Relaxed structures: amorphous Si68Ca26P6 oxide

A learned potential made each cell by melting and quenching, and DFT then relaxed it at 0 K.

A cell of the glass, with its volume free (Ca9O62P2Si24), relaxed in r2SCAN+rVV10:
97
Lattice="10.9243 0 0 0 10.9243 0 0 0 10.9243" pbc="T T T"
Ca 0.813 1.213 0.12
Si 7.936 5.889 0.128
O 4.268 6.96 0.315
O 8.063 1.686 0.447
O 8.033 4.299 0.41
O 5.401 1.014 0.593
Si 4.319 2.263 0.578
O 2.178 5.605 0.579
O 1.329 10.223 0.905
O 0.043 7.87 1.012
Ca 0.18 4.954 1.199
O 2.969 1.664 1.312
Si 8.242 2.999 1.32
O 4.713 3.562 1.489
Si 3.068 6.591 1.468
O 7.37 6.666 1.463
Si 1.129 8.937 1.744
O 9.762 3.07 1.94
O 2.441 7.984 1.969
O 7.146 2.935 2.476
O 0.833 1.713 2.681
O 3.835 5.778 2.653
O 9.221 0.649 2.803
Si 2.441 1.783 2.875
Si 4.137 4.218 2.881
Si 8.07 6.987 2.892
Si 10.173 1.857 3.05
O 9.304 5.909 2.954
O 8.729 8.512 2.996
O 0.923 5.65 3.217
O 0.423 9.248 3.185
O 2.887 3.282 3.344
Ca 7.366 10.512 3.548
O 5.241 10.193 3.685
O 2.96 0.669 3.88
Si 6.679 3.253 3.972
O 5.303 4.079 4.002
Si 10.573 6.013 4.029
Si 10.025 8.9 4.004
O 7.087 6.821 4.154
O 10.053 2.577 4.504
Si 4.03 10.561 4.615
O 6.548 1.796 4.664
O 7.826 4.135 4.678
O 10.308 7.466 4.764
O 9.536 10.051 5.018
O 3.119 9.309 5.153
Si 9.282 3.756 5.274
O 10.223 5.063 5.335
O 7.503 8.917 5.625
Si 7.079 7.358 5.715
O 4.58 0.551 5.937
Si 6.051 1.27 6.164
O 5.533 7.311 6.224
Si 8.563 10.105 6.401
O 7.242 0.221 6.496
Si 2.451 8.724 6.516
O 8.878 3.235 6.744
O 0.877 8.631 6.676
O 7.921 6.486 6.79
O 9.63 0.553 7.005
O 3.088 7.281 7.009
O 5.81 2.484 7.177
Ca 10.275 6.949 7.202
Si 4.59 6.864 7.443
Si 9.48 2.011 7.64
O 9.007 9.143 7.636
O 2.977 9.834 7.592
Ca 3.632 2.154 7.935
Ca 6.957 4.533 7.873
O 0.07 2.469 8.048
O 4.779 5.362 7.952
O 10.719 4.977 8.346
O 2.074 3.852 8.353
Ca 0.081 10.042 8.352
P 0.604 3.79 8.785
O 5.02 7.823 8.783
O 8.41 2.135 8.863
Ca 7.402 8.359 8.964
Si 3.1 10.348 9.092
O 4.612 0.107 9.178
O 2.012 0.566 9.237
O 10.856 7.883 9.406
O 7.191 6.16 9.687
O 7.2 10.879 9.728
Ca 3.475 4.935 9.797
O 9.924 0.325 9.977
Si 8.482 0.957 10.007
O 4.118 2.808 10.027
O 3.108 9.059 10.087
O 0.494 3.478 10.288
Si 4.481 8.228 10.282
Si 5.712 10.845 10.371
P 10.061 7.772 10.68
O 8.81 8.589 10.722
O 5.616 9.271 10.841
O 9.574 6.253 10.883

A cell of the glass, with its volume free (Ca10O65P2Si25), relaxed in r2SCAN+rVV10:
102
Lattice="11.3502 0 0 0 11.3502 0 0 0 11.3502" pbc="T T T"
O 2.378 1.942 0.056
Si 5.194 5.654 0.094
O 8.37 8.413 0.099
O 9.46 1.267 0.244
O 9.134 3.803 0.29
O 6.062 7.031 0.322
Ca 4.74 9.251 0.302
Si 10.297 2.668 0.431
O 1.504 7.167 0.718
Ca 10.553 7.888 0.907
Si 7.528 7.383 0.96
O 8.378 5.98 1.204
O 1.666 11.028 1.178
O 5.359 4.624 1.345
O 10.433 10.113 1.412
O 11.128 2.649 1.815
O 6.255 9.974 1.792
Ca 8.411 11.067 1.857
Si 2.145 7.84 2.094
O 3.56 8.508 2.071
Si 0.477 10.437 2.106
O 7.403 7.804 2.549
O 1.075 8.976 2.61
P 5.346 4.68 2.924
O 10.563 6.797 2.978
Si 6.66 9.203 3.139
O 9.506 4.066 3.242
O 5.245 6.238 3.163
O 1.939 6.643 3.17
Si 10.923 3.386 3.268
O 6.696 4.244 3.421
O 0.267 11.318 3.442
O 4.151 4.01 3.492
O 9.026 1.049 3.629
O 0.727 4.516 3.555
Ca 8.498 5.998 3.631
Si 0.461 6.139 3.673
O 7.707 10.035 3.983
O 5.457 8.641 4.126
Si 10.482 0.791 4.269
O 11.116 2.289 4.477
Ca 3.215 9.365 4.541
Si 5.104 7.099 4.558
Ca 8.176 3.097 4.686
Ca 2.742 4.846 5.051
O 3.896 11.294 5.134
O 3.674 7.066 5.211
O 0.587 6.367 5.298
O 6.297 6.537 5.519
O 10.247 11.306 5.646
O 8.823 5.16 5.662
O 10.823 8.695 5.941
Ca 7.679 11.272 5.903
Si 0.087 7.306 6.517
O 8.153 2.083 6.645
O 3.078 3.477 6.627
Si 10.339 10.073 6.7
Si 4.284 11.32 6.666
O 5.808 0.235 7.134
Si 6.325 6.367 7.144
O 4.006 9.71 7.142
Si 9.079 5.552 7.181
O 10.408 6.478 7.44
O 1.402 7.707 7.384
O 8.889 9.907 7.359
O 5.878 4.853 7.533
O 3.338 0.937 7.646
O 7.851 6.6 7.642
O 0.189 10.474 7.736
O 5.332 7.449 7.804
Si 3.19 2.565 7.891
O 9.2 4.165 8.028
Si 8.465 2.714 8.075
Si 4.587 8.794 8.353
O 4.595 2.819 8.77
Si 5.796 3.9 8.844
O 9.334 1.663 8.971
O 2.03 2.932 8.987
O 7.081 2.919 8.975
Si 1.739 7.851 8.951
O 3.247 8.389 9.218
Ca 7.934 9.106 9.294
Si 0.27 10.388 9.344
Ca 5.559 0.565 9.407
O 5.622 9.486 9.372
O 1.664 6.382 9.599
O 0.656 8.826 9.713
O 10.126 10.654 9.924
O 1.364 0.016 9.962
Si 9.093 0.57 10.129
O 5.53 4.824 10.134
O 8.17 5.611 10.128
O 7.636 11.285 10.226
Si 1.59 3.04 10.526
O 11.342 2.799 10.575
O 3.862 11.17 10.928
Si 2.138 6.001 11.084
Si 2.384 0.332 11.218
P 9.099 5.322 11.233
O 10.491 5.878 11.21
O 1.877 4.447 11.3
O 3.719 6.276 11.325

A cell of the glass, with its volume free (Ca9O62P2Si24), relaxed in r2SCAN+rVV10:
97
Lattice="11.2062 0 0 0 11.2062 0 0 0 11.2062" pbc="T T T"
O 2.333 2.78 0.258
O 1.25 9.715 0.345
O 9.718 0.52 0.735
O 5.654 10.245 0.687
O 3.318 8.309 0.938
O 10.171 8.631 1.132
O 6.371 7.718 1.161
Si 8.093 4.08 1.555
Ca 4.877 4.729 1.597
Si 2.183 9.267 1.628
O 9.466 3.291 1.851
O 6.741 3.388 1.995
Ca 2.563 1.575 2.276
O 8.132 5.555 2.281
Si 5.834 10.642 2.289
O 7.366 11.141 2.448
O 1.281 8.216 2.46
O 2.67 10.492 2.473
Si 10.876 8.143 2.588
O 0.292 1.754 2.743
O 10.597 6.564 2.749
O 4.878 0.608 2.798
Si 5.824 7.675 2.76
O 4.783 6.511 2.856
O 4.045 3.348 3.014
Ca 9.645 11.111 3.01
Si 10.419 2.852 3.106
O 5.409 9.247 3.104
Ca 6.507 1.92 3.667
O 7.12 7.405 3.739
O 10.355 9.089 3.74
O 10.945 4.211 3.809
Si 7.784 5.943 3.839
O 9.316 2.154 4.197
Si 10.62 5.74 4.153
O 6.803 4.781 4.431
Si 3.443 3.665 4.453
O 2.415 4.9 4.454
Ca 3.9 10.636 4.534
O 2.764 2.173 4.749
O 9.114 5.918 4.756
O 0.46 6.381 5.206
O 1.768 10.994 5.311
O 5.696 0.482 5.521
O 9.856 11.179 5.502
Si 9.981 1.544 5.63
O 0.303 2.071 5.638
O 4.539 4.072 5.606
Si 1.722 1.336 5.722
Si 1.922 5.798 5.732
Si 6.121 4.277 5.808
Ca 0.08 9.427 5.832
O 6.668 2.778 6.087
O 2.871 6.929 6.284
Si 6.079 1.361 6.787
O 1.606 4.581 6.838
O 9.366 2.287 6.928
O 6.599 5.301 6.96
O 6.215 7.823 7.085
O 2.278 1.553 7.222
Ca 3.959 8.355 7.59
O 0.649 8.228 7.678
O 7.313 0.918 7.779
O 4.842 1.72 7.783
O 3.681 10.522 7.777
P 6.456 6.58 7.857
Si 3.48 0.854 8.055
Si 8.487 1.958 8.226
Si 1.766 4.498 8.421
O 5.011 6.285 8.507
O 7.872 3.373 8.762
O 3.325 4.385 8.864
O 7.49 6.509 8.932
O 1.02 5.783 9.043
Si 0.981 7.415 8.966
O 1.185 3.158 9.188
O 9.386 1.273 9.408
O 2.513 7.841 9.541
O 2.968 1.307 9.59
Si 4.49 5.186 9.578
O 10.459 10.215 10.014
P 1.836 2.159 10.207
Si 7.105 3.473 10.196
O 5.668 4.3 10.171
O 11.122 7.709 10.211
O 4.965 8.379 10.166
Si 10.371 0.577 10.503
O 0.667 1.192 10.467
O 7.583 9.059 10.532
Si 3.607 7.661 10.725
O 6.837 2.047 10.764
Ca 8.563 6.997 10.827
O 3.922 6.044 10.871
Si 11.056 9.117 11.029
Ca 7.638 0.155 11.19
O 8.043 4.491 11.153
Si 6.16 8.846 11.188

A cell of the glass, with its volume free (Ca9O62P2Si24), relaxed in r2SCAN+rVV10:
97
Lattice="11.3777 0 0 0 11.3777 0 0 0 11.3777" pbc="T T T"
Si 7.325 10.073 0.218
O 8.115 3.119 0.295
O 6.134 5.925 0.426
O 1.489 9.112 0.617
O 3.307 1.335 0.91
Si 11.249 8.99 0.885
O 2.532 5.369 0.963
O 10.846 10.563 1.073
O 6.431 11.113 1.091
Si 2.987 9.291 1.248
O 8.028 9.145 1.341
O 9.263 1.201 1.466
O 11.311 5.726 1.596
Si 8.435 2.562 1.828
O 3.522 7.908 1.922
Si 10.456 0.345 2.11
Si 1.41 5.224 2.146
O 8.857 6.832 2.204
O 0.345 1.314 2.29
O 11.095 8.242 2.343
O 2.888 10.555 2.263
Si 3.432 0.697 2.43
Si 6.448 0.514 2.526
O 7.038 2.019 2.456
O 1.332 3.707 2.58
Si 10.449 6.765 2.575
Si 7.991 8.144 2.614
O 9.193 3.645 2.669
O 4.927 0.661 2.998
O 6.51 7.783 3.133
Si 1.128 2.29 3.312
O 1.961 6.215 3.289
Si 3.168 7.292 3.4
O 2.58 1.586 3.47
O 9.976 11.151 3.547
O 7.298 11.063 3.63
O 8.72 8.878 3.909
O 4.441 6.551 4.037
O 10.534 6.236 4.062
O 2.626 8.557 4.223
Si 8.676 10.479 4.239
Si 5.962 6.986 4.461
Ca 8.936 4.745 4.594
O 0.35 2.543 4.675
O 6.951 5.844 4.969
Si 2.572 9.422 5.601
O 5.755 8.046 5.737
O 3.214 10.84 5.697
Ca 10.922 7.42 5.831
O 8.765 10.738 5.826
O 0.981 9.357 6.049
Si 0.166 2.34 6.293
O 10.887 0.837 6.391
O 10.359 3.43 6.7
O 0.53 5.571 6.666
O 9.322 5.864 6.73
O 3.182 8.335 6.702
Si 4.699 7.831 6.989
Si 9.805 11.207 6.987
O 1.515 2.423 7.101
Si 10.572 4.957 7.348
O 4.591 6.286 7.315
Ca 7.11 6.254 7.305
Ca 2.945 0.836 7.421
O 10.458 9.857 7.616
Si 0.674 9.438 7.702
Ca 2.261 6.245 7.81
O 9.101 0.57 8.229
O 0.599 7.915 8.193
O 7.898 8.301 8.246
O 5.208 8.732 8.263
O 1.608 10.52 8.421
O 6.779 10.749 8.538
O 10.491 5.113 8.939
Si 6.682 9.133 8.851
Si 7.88 0.324 9.235
Ca 9.83 7.458 9.223
O 6.267 6.593 9.445
O 7.314 1.808 9.484
O 3.556 1.225 9.7
O 6.701 4.28 9.897
O 2.851 5.853 9.978
P 6.922 5.755 10.532
O 6.535 9.104 10.535
Ca 2.25 10.936 10.46
Si 6.894 2.849 10.626
O 8.423 5.972 10.599
O 8.31 10.962 10.635
O 1.039 4.151 10.76
Ca 4.627 7.408 10.832
O 3.484 3.631 10.859
P 2.401 4.736 10.899
Si 3.981 2.076 10.98
Ca 10.188 4.59 11.052
O 10.528 8.255 11.089
O 5.557 2.279 11.312
O 3.838 9.546 11.305

A cell of the glass, with its volume free (Ca9O62P2Si24), relaxed in r2SCAN+rVV10:
97
Lattice="11.1396 0 0 0 11.1396 0 0 0 11.1396" pbc="T T T"
P 8.344 0.856 0.014
O 9.737 5.363 0.055
O 0.651 4.04 0.249
O 7.209 5.153 0.184
O 8.618 10.496 0.186
Si 0.178 5.597 0.375
Si 5.652 5.258 0.554
O 8.357 7.569 0.773
Si 8.431 5.989 0.852
O 2.206 8.498 0.904
O 2.825 2.86 1.255
O 5.19 3.927 1.316
O 7.872 1.368 1.372
O 5.399 6.637 1.407
Ca 6.253 10.746 1.745
O 0.126 6.347 1.839
Ca 9.689 9.15 1.763
Si 4.25 2.79 1.999
O 4.84 1.325 2.148
O 4.647 9.005 2.074
O 8.434 5.48 2.425
Ca 2.506 9.981 2.531
Si 5.077 7.606 2.724
O 10.973 2.177 2.992
O 1.601 4.652 3.049
O 0.214 9.94 2.971
O 7.876 9.911 3.191
Si 0.584 5.887 3.313
O 2.261 0.887 3.446
Ca 8.898 1.612 3.443
O 3.9 3.347 3.545
O 3.906 6.759 3.453
O 6.263 7.797 3.79
Si 8.859 5.973 3.9
Si 0.932 1.634 3.984
O 1.417 6.999 4.15
O 8.732 7.575 4.055
Si 2.529 3.948 4.168
O 10.401 5.538 4.168
Si 7.544 8.72 4.209
Ca 4.319 1.094 4.43
O 6.675 1.486 4.499
Si 0.337 10.161 4.543
Si 2.924 6.691 4.724
O 0.172 0.571 5.024
O 1.655 2.852 4.979
O 7.939 5.163 5.015
O 1.805 9.601 4.967
O 4.332 10.109 4.951
O 9.279 3.038 5.267
O 2.863 5.133 5.254
O 10.324 9.34 5.327
O 7.347 9.228 5.764
Si 3.212 9.365 5.771
O 3.349 7.727 5.852
P 8.389 3.993 5.962
Si 6.713 1.699 6.06
O 7.129 3.25 6.489
O 9.911 7.103 6.624
O 5.167 1.671 6.672
O 7.657 0.583 6.803
Si 10.275 8.665 6.772
Si 7.704 10.115 7.07
O 8.92 4.665 7.234
Ca 1.598 4.353 7.344
O 3.004 9.811 7.323
O 0.529 8.773 7.561
O 9.15 9.54 7.615
O 3.542 5.286 7.908
Si 9.686 6.063 7.878
O 2.856 1.895 7.953
Si 4.467 1.856 8.155
O 0.393 2.569 8.227
Si 1.706 9.624 8.268
O 11.023 5.347 8.372
O 6.791 9.914 8.416
O 1.122 11.083 8.601
Si 1.443 1.513 8.765
O 4.973 3.209 8.897
O 8.721 6.715 8.929
O 4.829 0.529 8.991
Si 4.073 4.58 9.191
Ca 9.976 3.532 9.483
O 2.144 8.766 9.575
Si 6.071 10.834 9.592
Ca 8.773 8.641 9.918
O 2.771 4.027 10.008
O 7.077 0.872 10.158
O 4.835 5.547 10.308
O 1.643 1.723 10.385
O 9.403 1.673 10.494
O 1.092 6.57 10.624
Si 1.178 8.218 10.846
O 5.642 9.848 10.757
O 10.851 8.815 10.885
Ca 4.189 8.192 10.991
Si 1.981 3.141 11.082

A cell of the glass, with its volume free (Ca10O65P2Si25), relaxed in r2SCAN+rVV10:
102
Lattice="11.6803 0 0 0 11.6803 0 0 0 11.6803" pbc="T T T"
Si 7.976 7.644 0.292
O 1.351 7.937 0.347
O 7.871 3.496 0.363
O 8.472 6.104 0.514
Si 4.956 2.323 0.667
O 3.773 1.23 0.809
O 4.463 3.806 0.936
P 9.867 10.905 0.901
O 8.332 11.018 0.858
O 3.487 9.131 1.088
Ca 6.169 9.993 1.118
Si 0.675 3.421 1.27
O 10.451 9.575 1.303
O 1.743 4.579 1.497
O 1.344 1.999 1.691
O 6.207 1.964 1.684
Si 7.44 3.012 1.843
O 8.128 8.303 1.778
O 10.413 0.302 1.917
Si 2.671 1.134 2.029
O 2.206 11.27 2.006
O 10.994 3.619 2.125
O 8.695 2.282 2.536
Si 3.149 10.026 2.451
O 7.081 4.284 2.778
Ca 3.387 3.966 3.013
O 4.598 10.473 2.957
Si 9.992 3.009 3.211
Si 8.432 7.984 3.319
O 3.377 1.676 3.366
O 2.127 9.201 3.422
Si 10.5 0.244 3.547
O 9.997 8.115 3.716
O 7.926 6.528 3.773
O 10.708 1.794 4.04
Si 7.914 4.941 4.028
O 0.011 10.941 3.968
O 9.403 4.249 4.085
O 7.632 9.173 4.113
O 9.081 11.438 4.168
Si 1.13 9.9 4.506
Ca 4.828 0.417 4.701
O 4.571 4.406 4.678
Si 8.339 10.299 5.076
Si 10.457 8.344 5.254
O 0.346 8.72 5.304
O 7.173 4.573 5.402
O 2.088 10.77 5.457
Si 5.702 3.855 5.613
O 5.968 2.247 5.65
O 9.541 9.539 5.886
O 10.099 6.992 6.049
O 7.248 10.996 6.006
O 4.363 10.996 6.702
Ca 7.596 1.372 6.857
Si 2.785 10.906 6.913
O 5.352 4.373 7.174
O 2.659 5.137 7.341
O 2.131 0.596 7.538
O 0.201 6.107 7.647
Si 10.321 6.507 7.563
O 9.486 5.152 7.812
Ca 6.184 9.888 7.839
O 2.237 9.687 7.853
O 3.651 2.714 7.991
Si 3.924 4.324 7.966
Si 1.601 5.859 8.343
O 8.471 2.79 8.487
O 10.01 7.739 8.593
O 7.28 7.875 8.598
O 4.52 8.517 8.604
O 6.413 0.854 8.74
Si 2.817 1.502 8.668
O 11.099 3.216 8.795
Si 9.597 3.882 8.827
O 2.148 7.261 8.895
Si 2.977 8.676 8.865
O 8.558 10.099 8.89
Ca 6.329 3.413 9.141
Si 8.623 8.515 9.147
O 4.293 4.841 9.436
O 3.817 0.542 9.512
O 1.713 2.184 9.631
O 1.375 4.826 9.622
Ca 5.615 6.91 9.8
Si 0.627 3.355 9.85
Si 5.373 0.612 9.972
O 7.003 5.164 10.212
Ca 8.27 0.043 10.292
O 9.533 4.502 10.336
O 2.663 9.266 10.407
O 5.503 2.064 10.81
O 8.975 8.279 10.805
O 5.949 11.084 10.829
Ca 11.277 8.976 11.049
Si 8.204 4.855 11.2
O 10.376 11.246 11.166
O 3.679 7.154 11.327
O 0.216 3.321 11.39
Ca 3.055 5.032 11.384
O 6.479 8.007 11.592
P 2.754 8.299 11.659
